Relaxed point defects in Sr2SiO4 (Pnma)

Each is one defect in a periodic cell, named by the atoms that it adds and removes. Nearby atoms may have rearranged, and its site needn't be the most stable one. Unless it was free, the lattice is the bulk crystal's, which may come from another functional.

Si in place of one O atom (O63Si17Sr32, charge +3, atomic moments summing to 0.5 μB), loosely relaxed in r2SCAN:
112
Lattice="0 -7.243 -10.5053 0 7.243 -10.5053 11.7967 -7.243 0" pbc="T T T"
Sr 2.805 -2.312 -18.989
Sr 9.265 -5.43 -18.369
Sr 6.118 -3.591 -18.354
O 0.756 -1.517 -17.369
O 10.113 -7.633 -17.347
Si 1.807 -0.135 -17.237
O 7.116 -5.427 -17.059
O 3.92 -3.254 -16.939
O 3.404 -0.698 -16.926
O 5.989 -1.63 -16.775
Si 4.479 -1.902 -16.218
Sr 3.357 -5.53 -15.84
Sr 0.235 -3.601 -15.751
Sr 11.649 -3.526 -15.657
Sr 8.38 -1.754 -15.743
Si 7.147 -5.424 -15.431
Sr 11.301 -7.192 -15.216
O 7.985 -6.707 -14.804
O 5.602 -5.496 -14.833
O 7.792 -4.048 -14.782
O 4.495 -1.803 -14.612
O 10.606 -9.299 -14.383
O 2.047 -4.136 -14.094
O 1.764 0.562 -14.061
O 1.875 3.22 -14.079
O 11.35 -5.225 -13.949
Si 1.224 -5.428 -13.481
Si 1.116 1.92 -13.401
Sr 6 -7.268 -13.193
Sr 5.775 -3.613 -13.244
Sr 5.906 -0.041 -13.197
Sr 2.498 -1.765 -13.136
Sr 9.127 -5.308 -12.952
Si 10.562 -9.178 -12.755
Si 10.583 -1.766 -12.758
O 9.844 -7.779 -12.262
O 0.306 -1.881 -12.156
O 0.328 5.429 -12.151
O 9.805 -3.059 -12.103
O 9.887 -0.419 -12.105
O 9.836 -10.451 -12.031
O 1.181 -5.431 -11.844
O 6.905 -5.356 -11.791
O 6.966 1.753 -11.784
O 1.126 1.873 -11.784
O 6.329 -9.068 -11.6
O 6.265 -1.84 -11.582
O 4.013 -0.474 -11.552
O 3.962 -3.103 -11.513
O 4.065 -7.691 -11.445
O 3.979 4.154 -11.373
Si 4.853 -9.025 -10.885
Si 4.755 -1.794 -10.899
Sr 3.446 -5.345 -10.689
Sr 11.747 -7.27 -10.583
Sr 3.359 1.722 -10.58
Sr 11.686 -3.656 -10.511
Sr 0.02 -3.634 -10.502
Sr 8.459 -9.052 -10.423
Sr 8.411 -1.763 -10.45
Si 7.044 -5.361 -10.164
Si 7.057 1.802 -10.153
O 7.863 -11.369 -9.563
O 7.806 -6.698 -9.561
O 5.53 -5.36 -9.492
O 7.838 -4.061 -9.529
O 7.798 0.478 -9.497
O 5.547 1.873 -9.464
O 5.036 -9.031 -9.256
O 4.818 -1.767 -9.27
O 10.713 -9.082 -9.157
O 11.005 -1.692 -9.11
O 1.846 2.946 -8.972
O 11.368 -5.531 -8.916
O 2.07 -4.213 -8.884
O 1.848 0.346 -8.912
O 11.539 -12.713 -8.832
O 1.963 -6.889 -8.364
Si 1.092 1.659 -8.281
Si 1.185 -5.319 -8.093
Sr 5.945 -7.157 -7.95
Sr 5.873 -3.574 -7.897
Sr 2.552 -1.81 -7.926
Sr 5.875 0.041 -7.865
Sr 9.248 -5.415 -7.814
Si 10.618 -9.055 -7.529
Si 10.885 -1.656 -7.506
O 9.834 -10.372 -6.898
O 9.838 -7.732 -6.924
O 10.264 -3.017 -6.872
O 0.333 -1.829 -6.844
O 1.09 1.74 -6.652
O 7.014 -5.392 -6.553
O 3.974 -0.506 -6.252
O 3.988 -3.134 -6.236
O 6.269 -1.792 -6.243
Si 4.741 -1.808 -5.601
Sr 8.48 -1.9 -5.272
Sr 11.745 -7.214 -5.235
Sr 3.327 -5.194 -5.107
Si 7.06 -5.421 -4.925
O 7.815 -6.743 -4.301
O 5.523 -5.454 -4.289
O 7.793 -4.095 -4.282
O 4.784 -1.831 -3.971
O 10.575 -8.997 -3.886
O 11.494 -5.358 -3.616
O 1.919 0.464 -3.613
Sr 9.237 -5.414 -2.595
Sr 5.911 -3.655 -2.612
Sr 2.579 -1.759 -2.633
Sr 11.791 -7.198 -0.105

Si in place of one O atom (O63Si17Sr32, charge +1, atomic moments summing to 0.3 μB), loosely relaxed in r2SCAN:
112
Lattice="0 -7.243 -10.5053 0 7.243 -10.5053 11.7967 -7.243 0" pbc="T T T"
Sr 3.411 -2.823 -19.077
Sr 9.282 -5.514 -18.393
Si 2.101 -0.375 -18.391
Sr 6.529 -3.468 -18.193
O 0.67 -1.402 -17.548
O 9.996 -7.674 -17.359
O 7.164 -5.503 -17.046
O 4.21 -3.401 -16.858
O 3.32 -0.883 -16.887
O 0.75 2.082 -16.896
O 6.006 -1.518 -16.745
Si 4.494 -1.915 -16.213
Sr 3.37 -5.54 -15.801
Sr 0.28 -3.533 -15.827
Sr 8.347 -1.658 -15.707
Sr 11.711 -7.153 -15.582
Sr 11.524 -3.501 -15.555
Si 7.164 -5.437 -15.422
O 7.974 -6.707 -14.755
O 5.615 -5.499 -14.842
O 7.803 -4.039 -14.824
O 4.538 -1.851 -14.587
O 10.747 -9.132 -14.413
O 2.026 -4.131 -14.116
O 1.906 0.571 -14.079
O 1.908 3.223 -14.057
O 11.414 -5.357 -13.983
Si 1.184 -5.406 -13.488
Si 1.172 1.892 -13.419
Sr 6.02 -7.241 -13.214
Sr 5.791 -3.645 -13.224
Sr 2.497 -1.798 -13.163
Sr 5.82 -0.041 -13.235
Sr 9.206 -5.371 -12.987
Si 10.626 -9.114 -12.781
Si 10.544 -1.722 -12.74
O 9.857 -7.769 -12.211
O 0.305 5.442 -12.185
O 9.873 -10.415 -12.124
O 9.802 -3.052 -12.123
O 0.341 -1.864 -12.103
O 9.865 -0.388 -12.047
O 1.141 -5.409 -11.852
O 6.409 -9.141 -11.815
O 6.992 -5.342 -11.807
O 6.764 1.776 -11.759
O 1.148 1.852 -11.793
O 6.228 -1.847 -11.589
O 3.937 -3.151 -11.488
O 3.975 -0.519 -11.548
O 4.254 -7.66 -11.439
O 4.034 4.201 -11.258
Si 5.036 -9.011 -10.925
Si 4.728 -1.834 -10.89
Sr 11.714 -7.261 -10.576
Sr 3.39 -5.398 -10.555
Sr 3.362 1.639 -10.615
Sr 8.42 -9.035 -10.464
Sr 11.739 -3.606 -10.472
Sr 11.777 -10.897 -10.449
Sr 8.397 -1.741 -10.429
Si 7.075 -5.326 -10.174
Si 6.963 1.852 -10.135
O 7.929 -11.399 -9.63
O 7.794 -6.672 -9.552
O 5.553 -5.266 -9.543
O 7.868 -4.033 -9.522
O 7.639 0.483 -9.5
O 5.493 -9.053 -9.353
O 4.779 -1.777 -9.26
O 5.506 2.057 -9.335
O 10.726 -1.696 -9.174
O 10.65 -9.054 -9.15
O 1.842 2.855 -9.029
O 11.465 -12.759 -8.867
O 11.358 -5.545 -8.903
O 1.818 0.272 -8.901
O 1.956 -4.325 -8.751
Si 1.086 1.61 -8.289
Sr 5.76 -7.092 -7.964
Si 1.061 -5.47 -7.962
Sr 5.912 -3.537 -7.874
Sr 2.479 -1.917 -7.887
Sr 9.231 -5.39 -7.816
Sr 5.79 0.09 -7.849
Si 10.835 -1.647 -7.561
Si 10.527 -9.037 -7.521
O 9.634 -10.309 -6.941
O 9.819 -7.68 -6.897
O 10.273 -3.03 -6.879
O 0.233 -1.866 -6.825
O 1.123 1.735 -6.662
O 7.028 -5.389 -6.569
O 3.905 -0.514 -6.266
O 4.004 -3.139 -6.237
O 6.25 -1.731 -6.205
Si 4.706 -1.791 -5.602
Sr 3.188 -5.315 -5.343
Sr 11.745 -7.203 -5.244
Sr 8.531 -1.815 -5.228
Si 7.011 -5.406 -4.942
O 5.447 -5.489 -4.393
O 7.777 -6.695 -4.258
O 7.705 -4.065 -4.28
O 4.707 -1.774 -3.972
O 10.487 -8.875 -3.861
O 11.466 -5.316 -3.654
O 1.881 0.469 -3.589
Sr 5.741 -3.7 -2.724
Sr 9.194 -5.375 -2.571
Sr 2.581 -1.744 -2.559
Sr 0.045 -0.001 -0.05

Si in place of one O atom (O63Si17Sr32, charge +5, atomic moments summing to 0.2 μB), loosely relaxed in r2SCAN:
112
Lattice="0 -7.243 -10.5053 0 7.243 -10.5053 11.7967 -7.243 0" pbc="T T T"
Sr 2.563 -2.15 -18.771
Sr 9.192 -5.472 -18.528
Sr 5.924 -3.54 -18.387
Si 11.055 -8.859 -17.941
O 9.975 -7.702 -17.645
O 7.107 -5.296 -17.065
O 1.348 1.473 -17.103
O 3.744 -3.078 -16.8
O 0.621 -1.154 -16.835
O 5.86 -1.52 -16.716
O 3.22 -0.485 -16.568
Si 1.663 0.02 -16.369
Si 4.387 -1.776 -16.075
Sr 3.371 -5.461 -15.872
Sr 8.392 -1.804 -15.79
Sr 0.282 -3.484 -15.577
Si 7.144 -5.325 -15.438
Sr 11.532 -3.392 -15.408
Sr 10.37 -7.039 -15.289
O 8.044 -6.587 -14.843
O 5.613 -5.479 -14.839
O 1.49 0.382 -14.756
O 7.767 -3.961 -14.729
O 10.409 -9.242 -14.463
O 4.468 -1.742 -14.474
O 1.862 3.022 -14.232
O 11.277 -5.29 -14.016
O 2.147 -4.117 -14.012
Si 1.056 1.722 -13.674
Si 1.33 -5.419 -13.429
Sr 6.068 -7.281 -13.206
Sr 5.678 -3.646 -13.207
Sr 5.94 -0.044 -13.231
Sr 2.497 -1.789 -13.019
Si 10.443 -9.126 -12.834
Sr 9.079 -5.165 -12.809
Si 10.608 -1.665 -12.657
O 9.777 -7.714 -12.312
O 0.212 -1.88 -12.293
O 0.403 5.497 -12.221
O 9.724 -10.404 -12.106
O 1.279 1.389 -12.122
O 9.923 -3.008 -11.994
O 9.959 -0.358 -11.901
O 1.329 -5.504 -11.806
O 6.906 -5.362 -11.776
O 6.912 1.773 -11.819
O 4.056 -7.682 -11.552
O 6.27 -1.848 -11.612
O 4.042 -0.443 -11.573
O 6.279 -9.065 -11.522
O 3.939 4.151 -11.479
O 3.938 -3.064 -11.428
Si 4.754 -9.021 -10.893
Si 4.78 -1.75 -10.9
Sr 11.741 -11.002 -10.794
Sr 0.205 3.588 -10.66
Sr 3.518 -5.391 -10.628
Sr 3.394 1.738 -10.626
Sr 11.71 -7.369 -10.543
Sr 0.179 -7.201 -10.489
Sr 8.345 -1.718 -10.46
Sr 8.422 -9.076 -10.439
Si 7.103 -5.354 -10.156
Si 6.98 1.84 -10.19
O 7.779 -11.335 -9.59
O 7.911 -6.667 -9.55
O 7.886 -4.025 -9.552
O 7.721 0.506 -9.56
O 5.61 -5.357 -9.475
O 5.489 1.905 -9.478
O 4.809 -8.999 -9.251
O 4.87 -1.679 -9.274
O 10.743 -9.397 -9.23
O 11.421 -5.446 -9.051
O 1.965 2.933 -8.967
O 11.785 -1.757 -8.866
O 1.775 0.322 -8.868
O 11.599 -12.607 -8.8
O 2.29 -4.309 -8.769
Si 1.1 1.703 -8.289
Sr 2.661 -1.781 -8.059
Sr 5.943 -7.157 -7.989
Sr 5.864 -3.525 -7.978
Sr 9.345 -5.236 -7.934
Si 1.007 -4.745 -7.933
Sr 5.899 0.123 -7.857
Si 10.781 -9.638 -7.637
O 0.483 -3.261 -7.275
O 9.713 -10.61 -6.886
O 10.451 -3.022 -6.889
O 10.758 -8.278 -6.783
O 1.005 1.83 -6.658
O 7.148 -5.311 -6.593
O 4.014 -2.988 -6.359
O 6.298 -1.735 -6.288
O 3.995 -0.411 -6.279
Si 4.774 -1.707 -5.651
Sr 8.457 -2.245 -5.49
Sr 3.543 -4.959 -5.297
Sr 11.767 -7.058 -5.077
Si 7.142 -5.448 -4.962
O 7.899 -6.788 -4.39
O 5.604 -5.46 -4.349
O 7.869 -4.162 -4.244
O 4.811 -1.837 -4.029
O 10.465 -8.837 -3.777
O 1.961 0.5 -3.664
O 11.559 -5.266 -3.459
Sr 2.653 -1.7 -2.691
Sr 5.967 -3.626 -2.609
Sr 9.221 -5.45 -2.546

Si in place of one O atom (O63Si17Sr32, charge -1, atomic moments summing to 0.4 μB), loosely relaxed in r2SCAN:
112
Lattice="0 -7.243 -10.5053 0 7.243 -10.5053 11.7967 -7.243 0" pbc="T T T"
Sr 6.102 -3.593 -18.38
Sr 2.649 -2.196 -18.274
Sr 9.333 -5.419 -18.245
O 9.893 -7.81 -17.461
O 0.392 -1.895 -17.375
O 0.024 2.076 -17.205
O 6.989 -5.472 -17.012
O 6.285 -1.743 -16.813
O 4.188 -3.305 -16.664
O 3.901 -0.683 -16.493
Si 4.842 -1.922 -16.035
Sr 0.033 0.045 -15.876
Sr 3.398 -5.488 -15.775
Sr 11.754 -10.854 -15.707
Sr 8.415 -1.738 -15.723
Sr 11.623 -3.501 -15.592
Si 7.085 -5.454 -15.387
O 7.869 -6.778 -14.789
O 7.863 -4.123 -14.798
O 5.589 -5.467 -14.669
O 10.637 -8.965 -14.479
O 5.016 -1.944 -14.413
O 1.95 0.495 -14.179
O 1.904 3.141 -14.172
O 11.454 -5.463 -14.11
O 1.936 -4.116 -14.138
Si 1.182 -5.434 -13.494
Si 1.195 1.8 -13.522
Sr 2.621 -1.792 -13.287
Sr 6.037 -7.312 -13.11
Sr 9.284 -5.44 -13.099
Sr 5.96 -0.027 -13.112
Sr 6.054 -3.656 -13.039
Si 10.605 -8.984 -12.851
Si 10.596 -1.747 -12.743
O 0.36 -1.773 -12.265
O 9.826 -10.306 -12.244
O 9.854 -3.097 -12.153
O 0.363 5.423 -12.203
O 9.881 -7.685 -12.144
O 9.896 -0.445 -12.026
O 1.16 -5.436 -11.868
O 1.181 1.793 -11.888
O 7.159 -5.5 -11.799
O 7.038 1.776 -11.762
O 6.294 -9.125 -11.479
O 4.056 -7.774 -11.549
O 3.997 -3.116 -11.546
O 3.996 -0.479 -11.54
O 3.985 4.071 -11.549
O 6.28 -1.804 -11.429
Si 4.75 -9.116 -10.875
Si 4.722 -1.801 -10.868
Sr 3.445 -5.437 -10.826
Sr 11.723 -10.834 -10.663
Sr 3.381 1.793 -10.57
Sr 0.019 3.591 -10.57
Sr 0.134 -7.297 -10.473
Sr 0.047 -0.027 -10.542
Sr 8.482 -9.039 -10.408
Sr 8.494 -1.802 -10.353
Si 7.122 -5.462 -10.167
Si 7.109 1.793 -10.128
O 5.563 -5.411 -9.674
O 7.9 -11.378 -9.538
O 7.79 -6.792 -9.474
O 7.843 -4.129 -9.521
O 7.814 0.461 -9.474
O 5.576 1.841 -9.491
O 11.256 -12.664 -9.208
O 4.792 -9.186 -9.247
O 10.759 -1.901 -9.167
O 4.699 -1.806 -9.238
O 10.685 -8.966 -9.142
O 11.419 -5.46 -8.914
O 1.904 0.448 -8.864
O 1.913 3.058 -8.944
O 1.393 -3.715 -8.761
Si 2.525 -6.502 -8.295
Si 1.139 1.774 -8.261
Si 0.751 -5.111 -8.173
Sr 5.622 -7.206 -7.934
Sr 5.729 -3.707 -7.932
Sr 2.488 -1.768 -7.852
Sr 5.895 -0.013 -7.898
Sr 9.191 -5.443 -7.817
Si 10.592 -8.976 -7.51
Si 10.673 -1.889 -7.539
O 9.729 -10.243 -6.923
O 9.877 -7.627 -6.872
O 9.908 -3.199 -6.892
O 0.286 -1.76 -6.782
O 1.12 1.848 -6.628
O 6.921 -5.451 -6.527
O 6.261 -1.868 -6.331
O 3.952 -3.122 -6.192
O 4.027 -0.477 -6.201
Si 4.771 -1.824 -5.612
Sr 11.746 -7.178 -5.25
Sr 3.391 -5.458 -5.321
Sr 8.451 -1.829 -5.27
Si 7.049 -5.435 -4.903
O 7.836 -6.732 -4.257
O 7.814 -4.108 -4.294
O 5.54 -5.456 -4.212
O 4.892 -1.82 -3.983
O 10.558 -8.896 -3.862
O 11.435 -5.411 -3.582
O 1.916 0.478 -3.624
Sr 2.603 -1.832 -2.733
Sr 5.944 -3.651 -2.615
Sr 9.238 -5.432 -2.532

Si in place of one Sr atom (O64Si17Sr31, charge +2), loosely relaxed in r2SCAN:
112
Lattice="0 -7.243 -10.5053 0 7.243 -10.5053 11.7967 -7.243 0" pbc="T T T"
O 7.834 -4.143 -20.027
Sr 2.579 -1.939 -18.498
Sr 5.927 -3.612 -18.397
Sr 9.199 -5.451 -18.323
O 9.891 -7.661 -17.365
O 0.389 -1.764 -17.38
O 0.719 1.53 -17.408
O 7.036 -5.428 -17.034
O 3.996 -3.132 -16.787
O 6.264 -1.788 -16.759
O 3.952 -0.484 -16.817
Si 4.718 -1.795 -16.149
Sr 3.354 -5.433 -15.841
Sr 8.423 -1.8 -15.722
Sr 11.741 -7.28 -15.637
Si 7.101 -5.426 -15.403
O 7.873 -6.745 -14.773
O 5.569 -5.446 -14.779
O 7.852 -4.094 -14.76
O 10.612 -9.11 -14.451
O 4.751 -1.786 -14.518
O 1.888 -4.075 -14.232
O 11.402 -5.376 -14.121
O 1.891 0.54 -14.084
O 1.88 3.184 -14.12
Si 1.166 -5.401 -13.548
Si 1.131 1.868 -13.467
Sr 5.923 -7.286 -13.176
Sr 5.862 -3.627 -13.17
Sr 2.545 -1.847 -13.201
Sr 5.862 -0.009 -13.13
Sr 9.217 -5.446 -13.037
Si 10.577 -9.068 -12.82
Si 10.921 -1.458 -12.348
O 9.79 -10.363 -12.177
O 9.873 -7.72 -12.186
O 0.311 -1.869 -12.188
O 1.15 -5.371 -11.935
O 10.053 -2.74 -11.867
O 6.984 -5.428 -11.805
O 7.011 1.76 -11.768
O 1.045 1.89 -11.837
O 6.274 -9.097 -11.529
O 4.033 -7.732 -11.538
O 3.98 -3.158 -11.507
O 6.279 -1.833 -11.518
O 3.979 -0.519 -11.49
O 10.389 -0.099 -11.463
O 3.957 4.108 -11.508
O 0.539 5.888 -11.36
Si 4.747 -9.069 -10.891
Si 4.746 -1.841 -10.871
Sr 11.682 -11.003 -10.672
Sr 3.307 -5.487 -10.737
Sr 3.345 1.794 -10.597
Sr 0.019 -0.062 -10.54
Sr 8.444 -9.064 -10.448
Sr 0.04 3.603 -10.356
Sr 8.361 -1.804 -10.267
Si 7.025 -5.439 -10.173
Si 11.625 -0.232 -10.175
Si 7.042 1.787 -10.135
O 7.803 -6.757 -9.549
O 5.498 -5.444 -9.527
O 7.797 -4.123 -9.536
O 7.738 0.453 -9.452
O 5.51 1.835 -9.505
O 11.212 -13.194 -9.392
O 4.79 -9.049 -9.257
O 1.356 -7.196 -9.3
O 10.726 -9.143 -9.16
O 4.806 -1.859 -9.238
O 10.872 -1.403 -9.194
O 1.711 -4.495 -9.047
O 11.448 -5.502 -8.886
O 1.931 0.414 -8.884
O 1.934 3.061 -8.861
Si 0.886 -5.765 -8.503
Si 1.181 1.727 -8.242
Sr 2.546 -1.877 -8.014
Sr 5.916 -7.256 -7.912
Sr 9.228 -5.489 -7.857
Sr 5.894 -3.663 -7.86
Sr 5.79 0.018 -7.857
Si 10.661 -9.106 -7.531
Si 10.694 -1.659 -7.531
O 9.889 -3.038 -7.227
O 9.918 -10.428 -6.865
O 9.902 -7.792 -6.888
O 0.39 -1.872 -6.879
O 1.12 1.779 -6.62
O 7.057 -5.49 -6.524
O 3.918 -3.202 -6.273
O 3.873 -0.555 -6.273
O 6.186 -1.83 -6.247
Si 4.646 -1.859 -5.623
Sr 3.363 -5.472 -5.283
Sr 0.034 -3.662 -5.289
Sr 11.767 -3.653 -5.321
Sr 8.413 -1.808 -5.256
Sr 0.097 -0.005 -5.279
Si 7.096 -5.471 -4.893
O 5.552 -5.464 -4.282
O 7.843 -4.131 -4.288
O 7.849 -6.784 -4.212
O 4.699 -1.851 -3.991
O 11.426 -5.429 -3.677
O 1.957 0.527 -3.65
O 11.167 -8.713 -3.423
Sr 5.88 -3.645 -2.642
Sr 2.516 -1.717 -2.632
Sr 9.262 -5.378 -2.539
